Relaxed structures: Pnma GeSe(100) on Pnma CuSbS2(001)

5 cells of GeSe(100) on 4 of CuSbS2(001), with [011] along [100]; the film is strained by +3.7% and +1.6% in the plane and −1.4% along its normal. The learned potential PET-MAD placed the film on the substrate, for up to three pairs of terminations. DFT then relaxed up to 6 Å on each side of the interface, with the rest of the substrate held and the rest of the film rigid, and the same atoms of each slab alone.

The interface (32 Cu, 50 Ge, 64 S, 32 Sb and 50 Se atoms), relaxed in r2SCAN+rVV10:
228
Lattice="0 6.0424 0 -15.0753 0 0 0 0 67.2" pbc="T T F"
Sb -14.127 4.495 6.545
Sb -10.359 4.495 6.545
Sb -6.59 4.495 6.545
Sb -2.821 4.495 6.545
S -14.128 0.781 6.924
S -10.359 0.781 6.924
S -6.591 0.781 6.924
S -2.822 0.781 6.924
Cu -12.241 1.495 7.992
Cu -8.473 1.495 7.992
Cu -4.704 1.495 7.992
Cu -0.935 1.495 7.992
S -12.245 3.757 8.122
S -8.476 3.757 8.122
S -4.707 3.757 8.122
S -0.938 3.757 8.122
S -12.253 0.765 10.158
S -8.484 0.765 10.158
S -4.715 0.765 10.158
S -0.946 0.765 10.158
Cu -12.25 4.528 10.256
Cu -8.481 4.528 10.256
Cu -4.712 4.528 10.256
Cu -0.943 4.528 10.256
S -14.133 3.774 11.315
S -10.364 3.774 11.315
S -6.595 3.774 11.315
S -2.827 3.774 11.315
Sb -14.133 1.37 11.799
Sb -10.364 1.37 11.799
Sb -6.595 1.37 11.799
Sb -2.827 1.37 11.799
Sb -12.249 4.672 13.632
Sb -8.48 4.672 13.632
Sb -4.711 4.672 13.632
Sb -0.942 4.672 13.632
S -12.249 2.269 14.117
S -8.48 2.269 14.117
S -4.711 2.269 14.117
S -0.942 2.269 14.117
Cu -14.133 1.515 15.2
Cu -10.364 1.515 15.2
Cu -6.595 1.515 15.2
Cu -2.827 1.515 15.2
S -14.133 5.284 15.286
S -10.364 5.284 15.286
S -6.595 5.284 15.286
S -2.827 5.284 15.286
S -14.133 2.263 17.353
S -10.364 2.263 17.353
S -6.595 2.263 17.353
S -2.827 2.263 17.353
Cu -14.133 4.536 17.439
Cu -10.364 4.536 17.439
Cu -6.595 4.536 17.439
Cu -2.827 4.536 17.439
S -12.249 5.29 18.523
S -8.48 5.29 18.523
S -4.711 5.29 18.523
S -0.942 5.29 18.523
Sb -12.249 1.651 19.007
Sb -8.48 1.651 19.007
Sb -4.711 1.651 19.007
Sb -0.942 1.651 19.007
Sb -14.133 4.391 20.84
Sb -10.364 4.391 20.84
Sb -6.595 4.391 20.84
Sb -2.827 4.391 20.84
S -14.133 0.752 21.324
S -10.364 0.752 21.324
S -6.595 0.752 21.324
S -2.827 0.752 21.324
Cu -12.249 1.506 22.408
Cu -8.48 1.506 22.408
Cu -4.711 1.506 22.408
Cu -0.942 1.506 22.408
S -12.249 3.78 22.494
S -8.48 3.78 22.494
S -4.711 3.78 22.494
S -0.942 3.78 22.494
S -12.249 0.758 24.561
S -8.48 0.758 24.561
S -4.711 0.758 24.561
S -0.942 0.758 24.561
Cu -12.249 4.527 24.647
Cu -8.48 4.527 24.647
Cu -4.711 4.527 24.647
Cu -0.942 4.527 24.647
S -14.133 3.774 25.73
S -10.364 3.774 25.73
S -6.595 3.774 25.73
S -2.827 3.774 25.73
Sb -14.133 1.37 26.215
Sb -10.364 1.37 26.215
Sb -6.595 1.37 26.215
Sb -2.827 1.37 26.215
Sb -12.249 4.672 28.048
Sb -8.48 4.672 28.048
Sb -4.711 4.672 28.048
Sb -0.942 4.672 28.048
S -12.249 2.269 28.532
S -8.48 2.269 28.532
S -4.711 2.269 28.532
S -0.942 2.269 28.532
Cu -14.132 1.501 29.606
Cu -10.36 1.509 29.612
Cu -6.598 1.515 29.632
Cu -2.827 1.512 29.629
S -14.133 5.27 29.697
S -10.355 5.279 29.695
S -6.597 5.282 29.706
S -2.827 5.276 29.705
S -14.143 2.285 31.726
S -10.36 2.314 31.721
S -6.613 2.333 31.747
S -2.805 2.311 31.748
Cu -14.128 4.538 31.861
Cu -10.32 4.572 31.864
Cu -6.603 4.594 31.888
Cu -2.83 4.572 31.884
S -12.228 5.219 32.901
S -0.925 5.234 32.94
S -8.477 5.301 32.979
S -4.714 5.275 32.954
Sb -12.237 1.522 33.252
Sb -0.923 1.542 33.321
Sb -4.72 1.585 33.288
Sb -8.487 1.617 33.353
Ge -6.84 0.893 36.233
Ge -9.975 4.7 36.161
Ge -13.113 2.332 36.319
Ge -3.976 3.455 36.333
Ge -1.01 5.907 36.337
Se -10.503 2.173 36.419
Se -7.375 4.457 36.442
Se -13.502 5.828 36.495
Se -4.309 0.873 36.627
Se -1.404 3.385 36.565
Se -7.435 1.476 38.628
Se -10.44 5.168 38.647
Se -1.367 0.351 38.821
Se -13.461 2.805 38.792
Se -4.414 3.91 38.786
Ge -9.999 1.626 38.885
Ge -7 4.008 38.922
Ge -0.96 2.885 39.043
Ge -13.005 5.331 38.956
Ge -3.934 0.386 39.109
Ge -6.209 0.109 41.674
Ge -12.239 1.318 41.674
Ge -3.194 2.526 41.674
Ge -9.224 3.735 41.674
Ge -0.178 4.943 41.674
Se -8.774 0.211 41.967
Se -14.804 1.419 41.967
Se -5.759 2.628 41.967
Se -11.789 3.836 41.967
Se -2.744 5.045 41.967
Se -11.79 0.814 44.14
Se -2.745 2.022 44.14
Se -8.775 3.231 44.14
Se -14.805 4.439 44.14
Se -5.76 5.648 44.14
Ge -9.225 0.714 44.433
Ge -0.18 1.923 44.433
Ge -6.21 3.131 44.433
Ge -12.24 4.34 44.433
Ge -3.195 5.548 44.433
Ge -6.96 1.044 47.044
Ge -12.99 2.253 47.044
Ge -3.945 3.461 47.044
Ge -9.975 4.67 47.044
Ge -0.929 5.878 47.044
Se -4.393 0.941 47.339
Se -10.423 2.149 47.339
Se -1.378 3.358 47.339
Se -7.408 4.566 47.339
Se -13.438 5.775 47.339
Se -1.377 0.339 49.508
Se -7.408 1.547 49.508
Se -13.438 2.756 49.508
Se -4.393 3.964 49.508
Se -10.423 5.173 49.508
Ge -3.942 0.44 49.803
Ge -9.972 1.649 49.803
Ge -0.927 2.857 49.803
Ge -6.957 4.066 49.803
Ge -12.987 5.274 49.803
Ge -6.209 0.109 52.423
Ge -12.239 1.318 52.423
Ge -3.194 2.526 52.423
Ge -9.224 3.735 52.423
Ge -0.178 4.943 52.423
Se -8.774 0.211 52.716
Se -14.804 1.419 52.716
Se -5.759 2.628 52.716
Se -11.789 3.836 52.716
Se -2.744 5.045 52.716
Se -11.79 0.814 54.889
Se -2.745 2.022 54.889
Se -8.775 3.231 54.889
Se -14.805 4.439 54.889
Se -5.76 5.648 54.889
Ge -9.225 0.714 55.182
Ge -0.18 1.923 55.182
Ge -6.21 3.131 55.182
Ge -12.24 4.34 55.182
Ge -3.195 5.548 55.182
Ge -6.981 1.026 57.93
Ge -13.011 2.235 57.93
Ge -3.966 3.443 57.93
Ge -9.996 4.652 57.93
Ge -0.951 5.86 57.93
Se -4.405 0.92 58.171
Se -10.435 2.129 58.171
Se -1.39 3.337 58.171
Se -7.42 4.546 58.171
Se -13.45 5.754 58.171
Se -1.402 0.324 60.376
Se -7.432 1.533 60.376
Se -13.462 2.741 60.376
Se -4.417 3.95 60.376
Se -10.447 5.158 60.376
Ge -3.978 0.432 60.614
Ge -10.008 1.641 60.614
Ge -0.963 2.849 60.614
Ge -6.993 4.058 60.614
Ge -13.023 5.266 60.614

The strained slab of Pnma GeSe(100) alone (50 Ge and 50 Se atoms), relaxed in r2SCAN+rVV10:
100
Lattice="0 6.0424 0 -15.0753 0 0 0 0 38.4" pbc="T T F"
Ge -6.984 1.036 7.05
Ge -13.014 2.248 7.047
Ge -10 4.663 7.049
Ge -0.953 5.873 7.048
Ge -3.968 3.454 7.05
Se -4.41 0.926 7.27
Se -10.44 2.134 7.27
Se -1.393 3.345 7.269
Se -7.425 4.55 7.27
Se -13.454 5.761 7.27
Se -1.383 0.314 9.491
Se -7.415 1.52 9.492
Se -13.444 2.73 9.49
Se -4.4 3.937 9.492
Se -10.43 5.146 9.492
Ge -3.961 0.421 9.731
Ge -9.993 1.63 9.731
Ge -0.947 2.841 9.731
Ge -6.979 4.047 9.732
Ge -13.008 5.257 9.731
Ge -6.189 0.103 12.446
Ge -12.219 1.311 12.446
Ge -3.174 2.52 12.446
Ge -9.204 3.728 12.446
Ge -0.159 4.937 12.446
Se -8.755 0.204 12.739
Se -14.785 1.413 12.739
Se -5.74 2.621 12.739
Se -11.77 3.83 12.739
Se -2.725 5.038 12.739
Se -11.771 0.807 14.912
Se -2.726 2.016 14.912
Se -8.756 3.224 14.912
Se -14.786 4.433 14.912
Se -5.741 5.641 14.912
Ge -9.206 0.708 15.205
Ge -0.161 1.916 15.205
Ge -6.191 3.124 15.205
Ge -12.221 4.333 15.205
Ge -3.176 5.542 15.205
Ge -6.94 1.038 17.816
Ge -12.97 2.246 17.816
Ge -3.925 3.455 17.816
Ge -9.955 4.663 17.816
Ge -0.91 5.872 17.816
Se -4.374 0.934 18.11
Se -10.404 2.143 18.11
Se -1.359 3.351 18.11
Se -7.389 4.56 18.11
Se -13.419 5.768 18.11
Se -1.358 0.332 20.28
Se -7.388 1.54 20.28
Se -13.418 2.749 20.28
Se -4.373 3.958 20.28
Se -10.403 5.166 20.28
Ge -3.923 0.434 20.575
Ge -9.953 1.642 20.575
Ge -0.908 2.851 20.575
Ge -6.938 4.059 20.575
Ge -12.968 5.268 20.575
Ge -6.189 0.103 23.195
Ge -12.219 1.311 23.195
Ge -3.174 2.52 23.195
Ge -9.204 3.728 23.195
Ge -0.159 4.937 23.195
Se -8.755 0.204 23.488
Se -14.785 1.413 23.488
Se -5.74 2.621 23.488
Se -11.77 3.83 23.488
Se -2.725 5.038 23.488
Se -11.771 0.807 25.661
Se -2.726 2.016 25.661
Se -8.756 3.224 25.661
Se -14.786 4.433 25.661
Se -5.741 5.641 25.661
Ge -9.206 0.708 25.954
Ge -0.161 1.916 25.954
Ge -6.191 3.124 25.954
Ge -12.221 4.333 25.954
Ge -3.176 5.542 25.954
Ge -6.962 1.02 28.702
Ge -12.992 2.228 28.702
Ge -3.947 3.437 28.702
Ge -9.977 4.645 28.702
Ge -0.932 5.854 28.702
Se -4.386 0.914 28.942
Se -10.416 2.122 28.942
Se -1.371 3.331 28.942
Se -7.401 4.539 28.942
Se -13.431 5.748 28.942
Se -1.382 0.318 31.148
Se -7.412 1.526 31.148
Se -13.442 2.735 31.148
Se -4.397 3.943 31.148
Se -10.428 5.152 31.148
Ge -3.959 0.426 31.385
Ge -9.989 1.634 31.385
Ge -0.944 2.843 31.385
Ge -6.974 4.051 31.385
Ge -13.004 5.26 31.385

The interface (32 Cu, 50 Ge, 64 S, 32 Sb and 50 Se atoms), relaxed in r2SCAN+rVV10:
228
Lattice="0 6.0424 0 -15.0753 0 0 0 0 67.2" pbc="T T F"
S -14.134 2.344 6.616
S -10.365 2.344 6.616
S -6.596 2.344 6.616
S -2.828 2.344 6.616
Cu -14.13 4.447 7.281
Cu -10.361 4.447 7.281
Cu -6.593 4.447 7.281
Cu -2.824 4.447 7.281
S -12.246 5.472 7.707
S -8.477 5.472 7.707
S -4.709 5.472 7.707
S -0.94 5.472 7.707
Sb -12.248 1.808 8.258
Sb -8.48 1.808 8.258
Sb -4.711 1.808 8.258
Sb -0.942 1.808 8.258
Sb -14.135 4.441 10.24
Sb -10.367 4.441 10.24
Sb -6.598 4.441 10.24
Sb -2.829 4.441 10.24
S -14.133 0.787 10.7
S -10.364 0.787 10.7
S -6.596 0.787 10.7
S -2.827 0.787 10.7
Cu -12.249 1.506 11.766
Cu -8.48 1.506 11.766
Cu -4.711 1.506 11.766
Cu -0.942 1.506 11.766
S -12.249 3.78 11.852
S -8.48 3.78 11.852
S -4.711 3.78 11.852
S -0.942 3.78 11.852
S -12.249 0.758 13.919
S -8.48 0.758 13.919
S -4.711 0.758 13.919
S -0.942 0.758 13.919
Cu -12.249 4.527 14.005
Cu -8.48 4.527 14.005
Cu -4.711 4.527 14.005
Cu -0.942 4.527 14.005
S -14.133 3.774 15.089
S -10.364 3.774 15.089
S -6.595 3.774 15.089
S -2.827 3.774 15.089
Sb -14.133 1.37 15.573
Sb -10.364 1.37 15.573
Sb -6.595 1.37 15.573
Sb -2.827 1.37 15.573
Sb -12.249 4.672 17.406
Sb -8.48 4.672 17.406
Sb -4.711 4.672 17.406
Sb -0.942 4.672 17.406
S -12.249 2.269 17.89
S -8.48 2.269 17.89
S -4.711 2.269 17.89
S -0.942 2.269 17.89
Cu -14.133 1.515 18.974
Cu -10.364 1.515 18.974
Cu -6.595 1.515 18.974
Cu -2.827 1.515 18.974
S -14.133 5.284 19.06
S -10.364 5.284 19.06
S -6.595 5.284 19.06
S -2.827 5.284 19.06
S -14.133 2.263 21.127
S -10.364 2.263 21.127
S -6.595 2.263 21.127
S -2.827 2.263 21.127
Cu -14.133 4.536 21.213
Cu -10.364 4.536 21.213
Cu -6.595 4.536 21.213
Cu -2.827 4.536 21.213
S -12.249 5.29 22.296
S -8.48 5.29 22.296
S -4.711 5.29 22.296
S -0.942 5.29 22.296
Sb -12.249 1.651 22.781
Sb -8.48 1.651 22.781
Sb -4.711 1.651 22.781
Sb -0.942 1.651 22.781
Sb -14.133 4.391 24.614
Sb -10.364 4.391 24.614
Sb -6.595 4.391 24.614
Sb -2.827 4.391 24.614
S -14.133 0.752 25.098
S -10.364 0.752 25.098
S -6.595 0.752 25.098
S -2.827 0.752 25.098
Cu -12.249 1.506 26.181
Cu -8.48 1.506 26.181
Cu -4.711 1.506 26.181
Cu -0.942 1.506 26.181
S -12.249 3.78 26.268
S -8.48 3.78 26.268
S -4.711 3.78 26.268
S -0.942 3.78 26.268
S -12.249 0.758 28.334
S -8.48 0.758 28.334
S -4.711 0.758 28.334
S -0.942 0.758 28.334
Cu -12.249 4.527 28.421
Cu -8.48 4.527 28.421
Cu -4.711 4.527 28.421
Cu -0.942 4.527 28.421
S -14.134 3.813 29.493
S -10.365 3.789 29.494
S -6.595 3.793 29.495
S -2.827 3.787 29.496
Sb -10.375 1.397 29.94
Sb -2.814 1.397 29.935
Sb -6.596 1.409 29.971
Sb -14.132 1.445 30.051
Sb -8.47 4.774 31.834
Sb -12.279 4.793 31.865
Sb -4.727 4.776 31.861
Sb -0.933 4.786 31.881
S -12.406 2.403 32.441
S -8.509 2.412 32.471
S -4.692 2.421 32.517
S -0.777 2.411 32.501
Cu -10.467 1.501 32.923
Cu -2.725 1.503 32.898
Cu -6.603 1.468 33.034
S -10.355 5.37 33.449
S -6.603 5.338 33.484
S -14.142 5.404 33.495
S -2.853 5.385 33.456
Cu -14.11 1.617 33.802
Ge -13.688 2.254 36.101
Ge -7.725 3.346 36.149
Ge -4.732 0.928 36.165
Ge -1.665 4.494 36.277
Se -2.154 1.008 36.404
Se -11.17 2.281 36.364
Se -5.136 3.468 36.401
Ge -10.864 5.712 36.352
Se -8.277 5.853 36.45
Se -14.152 4.662 36.623
Se -14.207 1.613 38.505
Se -5.185 0.433 38.615
Se -8.184 2.844 38.614
Se -2.168 4.043 38.712
Se -11.174 5.278 38.833
Ge -7.762 0.325 38.897
Ge -1.706 1.516 38.857
Ge -10.747 2.742 38.878
Ge -4.757 3.946 38.873
Ge -13.749 5.175 39.07
Ge -9.946 0.631 41.607
Ge -3.916 1.84 41.607
Ge -12.961 3.048 41.607
Ge -6.931 4.257 41.607
Ge -0.901 5.465 41.607
Se -12.512 0.529 41.9
Se -6.482 1.738 41.9
Se -0.452 2.946 41.9
Se -9.497 4.155 41.9
Se -3.467 5.364 41.9
Se -9.498 1.135 44.073
Se -3.468 2.344 44.073
Se -12.513 3.552 44.073
Se -6.483 4.761 44.073
Se -0.453 5.969 44.073
Ge -12.963 0.026 44.366
Ge -6.933 1.235 44.366
Ge -0.903 2.443 44.366
Ge -9.948 3.652 44.366
Ge -3.918 4.86 44.366
Ge -4.667 0.904 46.977
Ge -13.712 2.113 46.977
Ge -7.682 3.321 46.977
Ge -1.652 4.53 46.977
Ge -10.697 5.738 46.977
Se -2.101 1.008 47.271
Se -11.146 2.216 47.271
Se -5.116 3.425 47.271
Se -14.161 4.633 47.271
Se -8.131 5.842 47.271
Se -5.115 0.402 49.441
Se -14.161 1.61 49.441
Se -8.13 2.819 49.441
Se -2.1 4.027 49.441
Se -11.145 5.236 49.441
Ge -7.68 0.3 49.736
Ge -1.65 1.509 49.736
Ge -10.695 2.717 49.736
Ge -4.665 3.926 49.736
Ge -13.71 5.134 49.736
Ge -9.946 0.631 52.356
Ge -3.916 1.84 52.356
Ge -12.961 3.048 52.356
Ge -6.931 4.257 52.356
Ge -0.901 5.465 52.356
Se -12.512 0.529 52.649
Se -6.482 1.738 52.649
Se -0.452 2.946 52.649
Se -9.497 4.155 52.649
Se -3.467 5.364 52.649
Se -9.498 1.135 54.822
Se -3.468 2.344 54.822
Se -12.513 3.552 54.822
Se -6.483 4.761 54.822
Se -0.453 5.969 54.822
Ge -12.963 0.026 55.115
Ge -6.933 1.235 55.115
Ge -0.903 2.443 55.115
Ge -9.948 3.652 55.115
Ge -3.918 4.86 55.115
Ge -4.689 0.922 57.863
Ge -13.734 2.131 57.863
Ge -7.704 3.34 57.863
Ge -1.674 4.548 57.863
Ge -10.719 5.756 57.863
Se -2.113 1.029 58.103
Se -11.158 2.237 58.103
Se -5.128 3.446 58.103
Se -14.173 4.654 58.103
Se -8.143 5.863 58.103
Se -5.139 0.416 60.309
Se -14.185 1.625 60.309
Se -8.155 2.833 60.309
Se -2.124 4.042 60.309
Se -11.17 5.25 60.309
Ge -7.716 0.308 60.546
Ge -1.686 1.516 60.546
Ge -10.731 2.725 60.546
Ge -4.701 3.933 60.546
Ge -13.746 5.142 60.546
